Relaxed crystal structures

CuGa2Si2 (P63/mmc), relaxed in r2SCAN:
{"group": "P6_3/mmc", "cell": {"a": 3.944, "c": 13.718}, "sites": [["Cu", "2b", 0, 0, 0.25], ["Ga", "4f", "1/3", "2/3", 0.1537], ["Si", "4e", 0, 0, 0.0831]]}

CuGa2Si2 (P-3m1), relaxed in r2SCAN:
{"group": "P-3m1", "cell": {"a": 3.991, "c": 6.969}, "sites": [["Cu", "1a", 0, 0, 0], ["Ga", "2d", "1/3", "2/3", 0.0998], ["Si", "2d", "1/3", "2/3", 0.4483]]}

CuGa2Si2 (P-4m2), relaxed in r2SCAN:
{"group": "P-4m2", "cell": {"a": 3.97, "c": 5.783}, "sites": [["Cu", "1a", 0, 0, 0], ["Ga", "1b", 0.5, 0.5, 0], ["Ga", "1d", 0, 0, 0.5], ["Si", "2g", 0, 0.5, 0.2558]]}

CuGa2Si2 (P-3m1), relaxed in r2SCAN:
{"group": "P-3m1", "cell": {"a": 3.954, "c": 104.763}, "sites": [["Cu", "2d", "2/3", "1/3", 0.0162], ["Cu", "2c", 0, 0, 0.0487], ["Cu", "2d", "1/3", "2/3", 0.0812], ["Cu", "2d", "2/3", "1/3", 0.1136], ["Cu", "2c", 0, 0, 0.146], ["Cu", "2d", "1/3", "2/3", 0.1787], ["Cu", "2d", "2/3", "1/3", 0.2113], ["Cu", "2c", 0, 0, 0.2425], ["Ga", "2d", "1/3", "2/3", 0.0076], ["Ga", "2c", 0, 0, 0.0248], ["Ga", "2d", "2/3", "1/3", 0.0401], ["Ga", "2d", "1/3", "2/3", 0.0573], ["Ga", "2c", 0, 0, 0.0725], ["Ga", "2d", "2/3", "1/3", 0.0897], ["Ga", "2d", "1/3", "2/3", 0.105], ["Ga", "2c", 0, 0, 0.1222], ["Ga", "2d", "2/3", "1/3", 0.1375], ["Ga", "2d", "1/3", "2/3", 0.1548], ["Ga", "2c", 0, 0, 0.1698], ["Ga", "2d", "2/3", "1/3", 0.1873], ["Ga", "2d", "1/3", "2/3", 0.2024], ["Ga", "2c", 0, 0, 0.219], ["Ga", "2d", "2/3", "1/3", 0.2357], ["Ga", "2d", "1/3", "2/3", 0.2507], ["Si", "2d", "1/3", "2/3", 0.2738], ["Si", "2d", "2/3", "1/3", 0.2809], ["Si", "2d", "2/3", "1/3", 0.3034], ["Si", "2c", 0, 0, 0.3106], ["Si", "2c", 0, 0, 0.3331], ["Si", "2d", "1/3", "2/3", 0.3403], ["Si", "2d", "1/3", "2/3", 0.3628], ["Si", "2d", "2/3", "1/3", 0.37], ["Si", "2d", "2/3", "1/3", 0.3925], ["Si", "2c", 0, 0, 0.3997], ["Si", "2c", 0, 0, 0.4222], ["Si", "2d", "1/3", "2/3", 0.4293], ["Si", "2d", "1/3", "2/3", 0.4519], ["Si", "2d", "2/3", "1/3", 0.459], ["Si", "2d", "2/3", "1/3", 0.4816], ["Si", "2c", 0, 0, 0.4887]]}

CuGa2Si2 (Cmcm), relaxed in r2SCAN:
{"group": "Cmcm", "cell": {"a": 3.942, "b": 183.67, "c": 3.935}, "sites": [["Si", "4c", 0, 0.0036, 0.25], ["Si", "4c", 0.5, 0.0109, 0.25], ["Si", "4c", 0.5, 0.0182, 0.75], ["Si", "4c", 0, 0.0255, 0.75], ["Si", "4c", 0, 0.0328, 0.25], ["Si", "4c", 0.5, 0.0401, 0.25], ["Si", "4c", 0.5, 0.0473, 0.75], ["Si", "4c", 0, 0.0546, 0.75], ["Si", "4c", 0, 0.0619, 0.25], ["Si", "4c", 0.5, 0.0692, 0.25], ["Si", "4c", 0.5, 0.0765, 0.75], ["Si", "4c", 0, 0.0838, 0.75], ["Si", "4c", 0, 0.0911, 0.25], ["Si", "4c", 0.5, 0.0983, 0.25], ["Si", "4c", 0.5, 0.1056, 0.75], ["Si", "4c", 0, 0.1129, 0.75], ["Ga", "4c", 0, 0.1202, 0.25], ["Cu", "4c", 0.5, 0.1279, 0.25], ["Ga", "4c", 0, 0.1355, 0.25], ["Ga", "4c", 0.5, 0.1359, 0.75], ["Cu", "4c", 0, 0.1439, 0.75], ["Ga", "4c", 0, 0.1521, 0.25], ["Ga", "4c", 0.5, 0.152, 0.75], ["Cu", "4c", 0.5, 0.1602, 0.25], ["Ga", "4c", 0, 0.1683, 0.25], ["Ga", "4c", 0.5, 0.1683, 0.75], ["Cu", "4c", 0, 0.1765, 0.75], ["Ga", "4c", 0, 0.1847, 0.25], ["Ga", "4c", 0.5, 0.1846, 0.75], ["Cu", "4c", 0.5, 0.1928, 0.25], ["Ga", "4c", 0, 0.201, 0.25], ["Ga", "4c", 0.5, 0.201, 0.75], ["Cu", "4c", 0, 0.2092, 0.75], ["Ga", "4c", 0, 0.2174, 0.25], ["Ga", "4c", 0.5, 0.2173, 0.75], ["Cu", "4c", 0.5, 0.2255, 0.25], ["Ga", "4c", 0, 0.2336, 0.25], ["Ga", "4c", 0.5, 0.2337, 0.75], ["Cu", "4c", 0, 0.2418, 0.75], ["Ga", "4c", 0, 0.2501, 0.25]]}

CuGa2Si2 (R-3m), relaxed in r2SCAN:
{"group": "R-3m", "cell": {"a": 3.967, "c": 17.702}, "sites": [["Cu", "3a", 0, 0, 0], ["Ga", "6c", 0, 0, 0.3859], ["Si", "6c", 0, 0, 0.1374]]}

CuGa2Si2 (Cmcm), relaxed in r2SCAN:
{"group": "Cmcm", "cell": {"a": 3.903, "b": 179.645, "c": 3.914}, "sites": [["Si", "4c", 0, 0.0037, 0.25], ["Si", "4c", 0.5, 0.0112, 0.25], ["Si", "4c", 0.5, 0.0187, 0.75], ["Si", "4c", 0, 0.0262, 0.75], ["Si", "4c", 0, 0.0337, 0.25], ["Si", "4c", 0.5, 0.0412, 0.25], ["Si", "4c", 0.5, 0.0487, 0.75], ["Si", "4c", 0, 0.0562, 0.75], ["Si", "4c", 0, 0.0637, 0.25], ["Si", "4c", 0.5, 0.0712, 0.25], ["Si", "4c", 0.5, 0.0786, 0.75], ["Si", "4c", 0, 0.0861, 0.75], ["Si", "4c", 0, 0.0936, 0.25], ["Si", "4c", 0.5, 0.1011, 0.25], ["Si", "4c", 0.5, 0.1086, 0.75], ["Si", "4c", 0, 0.1165, 0.75], ["Ga", "4c", 0, 0.1257, 0.25], ["Ga", "4c", 0.5, 0.1277, 0.75], ["Cu", "4c", 0.5, 0.1363, 0.25], ["Cu", "4c", 0, 0.1373, 0.75], ["Ga", "4c", 0, 0.1462, 0.25], ["Ga", "4c", 0.5, 0.1459, 0.75], ["Ga", "4c", 0, 0.16, 0.25], ["Ga", "4c", 0.5, 0.1599, 0.75], ["Cu", "4c", 0.5, 0.1692, 0.25], ["Cu", "4c", 0, 0.1692, 0.75], ["Ga", "4c", 0, 0.1784, 0.25], ["Ga", "4c", 0.5, 0.1785, 0.75], ["Ga", "4c", 0, 0.1923, 0.25], ["Ga", "4c", 0.5, 0.1923, 0.75], ["Cu", "4c", 0.5, 0.2015, 0.25], ["Cu", "4c", 0, 0.2015, 0.75], ["Ga", "4c", 0, 0.2108, 0.25], ["Ga", "4c", 0.5, 0.2108, 0.75], ["Ga", "4c", 0, 0.2246, 0.25], ["Ga", "4c", 0.5, 0.2246, 0.75], ["Cu", "4c", 0.5, 0.2338, 0.25], ["Cu", "4c", 0, 0.2338, 0.75], ["Ga", "4c", 0, 0.2431, 0.25], ["Ga", "4c", 0.5, 0.2431, 0.75]]}

CuGa2Si2 (P2/c), relaxed in r2SCAN:
{"group": "P2/n", "cell": {"a": 3.955, "b": 63.614, "c": 5.6, "beta": 89.97}, "sites": [["Cu", "2e", 0.25, 0.0162, 0.25], ["Cu", "2e", 0.75, 0.0492, 0.75], ["Cu", "2e", 0.25, 0.0815, 0.25], ["Cu", "2e", 0.75, 0.1146, 0.75], ["Cu", "2e", 0.25, 0.1464, 0.25], ["Cu", "2e", 0.75, 0.1801, 0.75], ["Cu", "2e", 0.25, 0.2121, 0.25], ["Cu", "2e", 0.75, 0.2485, 0.75], ["Ga", "4g", 0.7498, 0.0165, -0.0065], ["Ga", "4g", 0.2498, 0.0489, 0.0064], ["Ga", "4g", 0.7501, 0.0818, -0.0064], ["Ga", "4g", 0.2502, 0.1141, 0.0061], ["Ga", "4g", 0.7495, 0.1473, -0.0056], ["Ga", "4g", 0.2518, 0.1792, 0.008], ["Ga", "4g", 0.7513, 0.2128, -0.0095], ["Ga", "4g", 0.244, 0.2427, -0.0077], ["Si", "4g", -0.0041, 0.2765, 0.1256], ["Si", "4g", 0.5008, 0.306, 0.6302], ["Si", "4g", 0.0002, 0.3356, 0.1277], ["Si", "4g", 0.5001, 0.3655, 0.6272], ["Si", "4g", 0, 0.3954, 0.1271], ["Si", "4g", 0.5, 0.4252, 0.6271], ["Si", "4g", 0, 0.4551, 0.1271], ["Si", "4g", 0.5, 0.485, 0.6271]]}

CuGa2Si2 (Cmcm), relaxed in r2SCAN:
{"group": "Cmcm", "cell": {"a": 3.938, "b": 92.728, "c": 3.95}, "sites": [["Si", "4c", 0, 0.0072, 0.25], ["Si", "4c", 0.5, 0.0216, 0.25], ["Si", "4c", 0.5, 0.036, 0.75], ["Si", "4c", 0, 0.0504, 0.75], ["Si", "4c", 0, 0.0648, 0.25], ["Si", "4c", 0.5, 0.0792, 0.25], ["Si", "4c", 0.5, 0.0937, 0.75], ["Si", "4c", 0, 0.1081, 0.75], ["Ga", "4c", 0, 0.1226, 0.25], ["Cu", "4c", 0.5, 0.1377, 0.25], ["Ga", "4c", 0, 0.1527, 0.25], ["Ga", "4c", 0.5, 0.1536, 0.75], ["Cu", "4c", 0, 0.1694, 0.75], ["Ga", "4c", 0, 0.1856, 0.25], ["Ga", "4c", 0.5, 0.1855, 0.75], ["Cu", "4c", 0.5, 0.2017, 0.25], ["Ga", "4c", 0, 0.2179, 0.25], ["Ga", "4c", 0.5, 0.2176, 0.75], ["Cu", "4c", 0, 0.2338, 0.75], ["Ga", "4c", 0, 0.2498, 0.25]]}

CuGa2Si2 (R-3m), relaxed in r2SCAN:
{"group": "R-3m", "cell": {"a": 3.956, "c": 119.106}, "sites": [["Cu", "6c", 0, 0, 0.0433], ["Cu", "6c", 0, 0, 0.2627], ["Cu", "6c", 0, 0, 0.3478], ["Ga", "6c", 0, 0, 0.022], ["Ga", "6c", 0, 0, 0.0647], ["Ga", "6c", 0, 0, 0.2834], ["Ga", "6c", 0, 0, 0.3269], ["Ga", "6c", 0, 0, 0.3686], ["Ga", "6c", 0, 0, 0.4114], ["Si", "6c", 0, 0, 0.1045], ["Si", "6c", 0, 0, 0.1244], ["Si", "6c", 0, 0, 0.1829], ["Si", "6c", 0, 0, 0.2027], ["Si", "6c", 0, 0, 0.4317], ["Si", "6c", 0, 0, 0.4901]]}
